Relaxed structures: P-3m1 Cs2PtC2(10-10) on I-42d CuGaS2(110)

4 cells of Cs2PtC2(10-10) on 3 of CuGaS2(110), with [0001] along [001]; the film is strained by +0.6% and −0.2% in the plane and −0.1% along its normal. The learned potential PET-MAD placed the film on the substrate, for up to three pairs of terminations. DFT then relaxed up to 6 Å on each side of the interface, with the rest of the substrate held and the rest of the film rigid, and the same atoms of each slab alone.

The interface (40 C, 40 Cs, 36 Cu, 36 Ga, 20 Pt and 72 S atoms), relaxed in r2SCAN+rVV10:
244
Lattice="-8.5019 6.0972 0 -2.3081 -12.1945 0 0 0 60.48" pbc="T T F"
S -5.497 -9.858 7.118
S -7.562 -3.761 7.118
S -1.125 -3.761 7.118
S -9.794 -6.788 7.442
S -3.357 -6.788 7.442
S -5.421 -0.691 7.442
Cu -3.677 -8.958 7.971
Ga -7.882 -5.724 7.963
Ga -1.444 -5.724 7.963
Cu -5.742 -2.861 7.971
Ga -3.509 0.373 7.963
Cu -7.807 3.237 7.971
Cu -8.457 -3.227 9.139
Cu -2.019 -3.227 9.139
Cu -4.084 2.871 9.139
S -2.22 -9.912 9.35
S -6.55 -6.944 9.317
Ga -4.434 -6.103 9.315
S -4.284 -3.814 9.35
S -8.615 -0.847 9.317
S -2.178 -0.847 9.317
Ga -6.498 -0.005 9.315
Ga -0.061 -0.005 9.315
S -6.349 2.283 9.35
S -5.482 -9.907 11.184
Ga -3.322 -9.134 11.194
S -3.326 -6.848 11.201
Cu -7.602 -6.102 11.179
Cu -1.165 -6.102 11.179
S -7.547 -3.81 11.184
S -1.109 -3.81 11.184
Ga -5.386 -3.036 11.194
S -5.39 -0.751 11.201
Cu -3.23 -0.005 11.179
Ga -7.451 3.061 11.194
S -7.455 5.346 11.201
S -2.279 -9.909 13.071
S -6.528 -6.858 13.068
Cu -4.373 -6.097 13.07
S -4.343 -3.812 13.071
Ga -8.624 -3.049 13.07
Ga -2.186 -3.049 13.07
S -8.592 -0.761 13.068
S -2.155 -0.761 13.068
Cu -6.437 0 13.07
Cu 0 0 13.07
S -6.408 2.285 13.071
Ga -4.251 3.049 13.07
S -5.495 -9.907 14.947
Cu -3.34 -9.146 14.945
S -3.311 -6.861 14.944
Ga -7.591 -6.097 14.945
Ga -1.154 -6.097 14.945
S -7.56 -3.809 14.947
S -1.123 -3.809 14.947
Cu -5.405 -3.049 14.945
S -5.376 -0.764 14.944
Ga -3.219 0 14.945
Cu -7.47 3.049 14.945
S -7.44 5.334 14.944
S -2.277 -9.907 16.82
S -6.53 -6.861 16.823
Ga -4.373 -6.097 16.821
S -4.341 -3.809 16.82
Cu -8.624 -3.049 16.821
Cu -2.186 -3.049 16.821
S -8.594 -0.764 16.823
S -2.157 -0.764 16.823
Ga -6.437 0 16.821
Ga 0 0 16.821
S -6.406 2.288 16.82
Cu -4.251 3.049 16.821
Ga -3.34 -9.146 18.697
S -9.746 -6.858 18.699
S -3.309 -6.858 18.699
Cu -7.591 -6.097 18.697
Cu -1.154 -6.097 18.697
S -7.562 -3.812 18.695
S -1.125 -3.812 18.695
Ga -5.405 -3.049 18.697
S -5.374 -0.761 18.699
Cu -3.219 0 18.697
S -3.189 2.285 18.695
Ga -7.47 3.049 18.697
S -2.279 -9.909 20.575
S -6.528 -6.858 20.571
Cu -4.373 -6.097 20.573
S -4.343 -3.812 20.575
Ga -8.624 -3.049 20.573
Ga -2.186 -3.049 20.573
S -8.592 -0.761 20.571
S -2.155 -0.761 20.571
Cu -6.437 0 20.573
Cu 0 0 20.573
S -6.408 2.285 20.575
Ga -4.251 3.049 20.573
Cu -3.34 -9.146 22.449
S -3.311 -6.861 22.447
Ga -7.591 -6.097 22.449
Ga -1.154 -6.097 22.449
Cu -5.405 -3.049 22.449
S -5.376 -0.764 22.447
Ga -3.219 0 22.449
Cu -7.47 3.049 22.449
S -7.44 5.334 22.447
S -5.495 -9.907 22.45
S -7.56 -3.809 22.45
S -1.123 -3.809 22.45
S -2.294 -9.896 24.322
S -6.51 -6.869 24.328
Ga -10.794 -6.078 24.317
Ga -4.361 -6.081 24.311
S -4.342 -3.8 24.308
S -8.573 -0.765 24.336
S -2.135 -0.773 24.333
Ga -6.416 0.009 24.322
S -6.422 2.291 24.317
Cu -8.628 -3.068 24.407
Cu -2.178 -3.068 24.356
Cu -4.255 3.022 24.374
Ga -3.406 -9.188 26.227
S -9.698 -6.878 26.172
S -3.301 -6.876 26.181
S -7.541 -3.981 26.227
S -1.135 -3.953 26.203
Ga -5.457 -3.093 26.19
S -5.316 -0.798 26.174
S -3.193 2.145 26.218
Ga -7.526 3.015 26.205
Cu -7.387 -6.34 26.433
Cu -9.523 -0.236 26.413
Cu -3.06 -0.214 26.393
Ga -6.929 -8.647 27.317
Ga -9.026 -2.577 27.268
Ga -2.472 -2.707 27.517
Cu -2.611 -11.952 27.554
Cu -4.786 -5.934 27.557
Cu -6.713 0.154 27.617
S -2.325 -9.814 28.125
S -4.37 -3.766 28.084
S -6.42 2.328 28.066
S -8.519 -0.753 28.436
S -2.084 -0.749 28.38
S -6.522 -6.841 28.532
Cs -2.831 -6.508 30.524
Cs -6.968 -3.44 30.557
Cs -3.817 1.315 30.569
Cs -7.881 4.32 30.632
Pt -2.289 -3.308 32.213
C -3.893 -2.15 32.21
C -4.921 -1.399 32.244
Pt -6.528 -0.237 32.243
C -8.135 0.912 32.209
C -9.18 1.643 32.212
C -2.973 -9.725 32.296
C -4.016 -8.995 32.321
Pt -5.621 -7.832 32.339
C -7.216 -6.662 32.334
C -8.238 -5.905 32.347
Pt -9.854 -4.759 32.327
Cs -5.095 -4.718 33.89
Cs -9.365 -1.65 33.864
Cs -1.856 -0.16 33.855
Cs -6.095 2.887 33.904
Cs -4.381 -8.717 35.539
Cs -8.649 -5.651 35.547
Cs -1.137 -4.12 35.496
Cs -5.383 -1.077 35.509
C -2.319 -6.722 37.144
Pt -3.948 -5.591 37.14
C -5.577 -4.466 37.142
C -6.57 -3.673 37.144
Pt -8.199 -2.542 37.14
C -9.828 -1.418 37.142
Pt -0.668 -1.018 37.14
C -2.297 0.107 37.142
C -3.29 0.9 37.144
Pt -4.919 2.031 37.14
C -6.548 3.155 37.142
C -7.541 3.948 37.144
Cs -2.518 -10.093 38.767
Cs -6.769 -7.045 38.767
Cs -3.489 -2.472 38.767
Cs -7.74 0.577 38.767
Cs -2.771 -6.431 40.392
Cs -7.022 -3.382 40.392
Cs -3.743 1.19 40.392
Cs -7.994 4.239 40.392
C -2.965 -9.801 42.018
C -3.959 -9.008 42.02
Pt -5.588 -7.877 42.016
C -7.216 -6.753 42.018
C -8.209 -5.96 42.02
Pt -9.838 -4.829 42.016
Pt -2.308 -3.304 42.016
C -3.937 -2.18 42.018
C -4.93 -1.387 42.02
Pt -6.559 -0.256 42.016
C -8.188 0.869 42.018
C -9.181 1.662 42.02
Cs -5.129 -4.758 43.643
Cs -9.38 -1.709 43.643
Cs -1.849 -0.185 43.643
Cs -6.1 2.863 43.643
Cs -4.411 -8.718 45.268
Cs -8.662 -5.669 45.268
Cs -1.131 -4.145 45.268
Cs -5.382 -1.096 45.268
C -2.319 -6.722 46.896
Pt -3.948 -5.591 46.892
C -5.577 -4.466 46.894
C -6.57 -3.673 46.896
Pt -8.199 -2.542 46.892
C -9.828 -1.418 46.894
Pt -0.668 -1.018 46.892
C -2.297 0.107 46.894
C -3.29 0.9 46.896
Pt -4.919 2.031 46.892
C -6.548 3.155 46.894
C -7.541 3.948 46.896
Cs -2.518 -10.093 48.519
Cs -6.769 -7.045 48.519
Cs -3.489 -2.472 48.519
Cs -7.74 0.577 48.519
Cs -2.79 -6.433 50.078
Cs -7.041 -3.384 50.078
Cs -3.761 1.189 50.078
Cs -8.012 4.237 50.078
C -2.712 -9.947 51.724
C -3.744 -9.208 51.746
Pt -5.353 -8.049 51.747
C -6.963 -6.898 51.724
C -7.995 -6.159 51.746
Pt -9.604 -5.001 51.747
Pt -2.074 -3.476 51.747
C -3.683 -2.325 51.724
C -4.715 -1.586 51.746
Pt -6.324 -0.428 51.747
C -7.935 0.723 51.724
C -8.966 1.462 51.746
Cs -5.249 -4.671 53.316
Cs -9.5 -1.623 53.316
Cs -1.969 -0.098 53.316
Cs -6.22 2.95 53.316

The strained slab of P-3m1 Cs2PtC2(10-10) alone (40 C, 40 Cs and 20 Pt atoms), relaxed in r2SCAN+rVV10:
100
Lattice="-8.5019 6.0972 0 -2.3081 -12.1945 0 0 0 35.84" pbc="T T F"
Cs -2.641 -6.47 6.644
Cs -6.891 -3.422 6.644
Cs -3.612 1.151 6.644
Cs -7.863 4.2 6.644
C -3.089 -9.615 8.147
C -7.34 -6.566 8.146
C -4.06 -1.994 8.146
C -8.312 1.055 8.147
C -4.122 -8.873 8.166
Pt -5.73 -7.719 8.155
C -8.373 -5.825 8.166
Pt -9.981 -4.671 8.155
C -0.843 -4.3 8.166
Pt -2.451 -3.147 8.155
C -5.094 -1.252 8.166
Pt -6.702 -0.098 8.155
Cs -5.069 -4.741 9.847
Cs -9.32 -1.692 9.847
Cs -1.79 -0.168 9.847
Cs -6.041 2.881 9.847
Cs -4.393 -8.708 11.409
Cs -8.644 -5.66 11.409
Cs -1.114 -4.136 11.409
Cs -5.365 -1.087 11.409
Pt -3.926 -5.615 13.049
Pt -8.177 -2.567 13.049
Pt -0.647 -1.042 13.049
Pt -4.898 2.006 13.049
C -2.297 -6.746 13.053
C -5.555 -4.491 13.051
C -6.548 -3.697 13.053
C -9.806 -1.442 13.051
C -2.275 0.082 13.051
C -3.268 0.875 13.053
C -6.526 3.131 13.051
C -7.519 3.924 13.053
Cs -2.496 -10.118 14.676
Cs -6.747 -7.069 14.676
Cs -3.467 -2.496 14.676
Cs -7.718 0.553 14.676
Cs -2.75 -6.455 16.3
Cs -7 -3.407 16.3
Cs -3.721 1.166 16.3
Cs -7.972 4.215 16.3
C -2.944 -9.826 17.927
C -3.937 -9.033 17.929
Pt -5.566 -7.902 17.925
C -7.195 -6.777 17.927
C -8.188 -5.984 17.929
Pt -9.817 -4.853 17.925
Pt -2.286 -3.329 17.925
C -3.915 -2.204 17.927
C -4.908 -1.411 17.929
Pt -6.537 -0.28 17.925
C -8.166 0.844 17.927
C -9.159 1.638 17.929
Cs -5.107 -4.782 19.552
Cs -9.358 -1.734 19.552
Cs -1.828 -0.209 19.552
Cs -6.079 2.839 19.552
Cs -4.389 -8.742 21.176
Cs -8.64 -5.693 21.176
Cs -1.11 -4.169 21.176
Cs -5.361 -1.12 21.176
C -2.297 -6.746 22.805
Pt -3.926 -5.615 22.801
C -5.555 -4.491 22.803
C -6.548 -3.697 22.805
Pt -8.177 -2.567 22.801
C -9.806 -1.442 22.803
Pt -0.647 -1.042 22.801
C -2.275 0.082 22.803
C -3.268 0.875 22.805
Pt -4.898 2.006 22.801
C -6.526 3.131 22.803
C -7.519 3.924 22.805
Cs -2.496 -10.118 24.428
Cs -6.747 -7.069 24.428
Cs -3.467 -2.496 24.428
Cs -7.718 0.553 24.428
Cs -2.768 -6.457 25.987
Cs -7.019 -3.409 25.987
Cs -3.74 1.164 25.987
Cs -7.991 4.213 25.987
C -2.691 -9.971 27.633
C -6.941 -6.923 27.633
C -3.662 -2.35 27.633
C -7.913 0.699 27.633
C -3.722 -9.232 27.654
Pt -5.332 -8.074 27.655
C -7.973 -6.183 27.654
Pt -9.582 -5.025 27.655
Pt -2.052 -3.501 27.655
C -4.693 -1.61 27.654
Pt -6.303 -0.452 27.655
C -8.944 1.438 27.654
Cs -5.227 -4.696 29.224
Cs -9.478 -1.647 29.224
Cs -1.947 -0.123 29.224
Cs -6.198 2.926 29.224
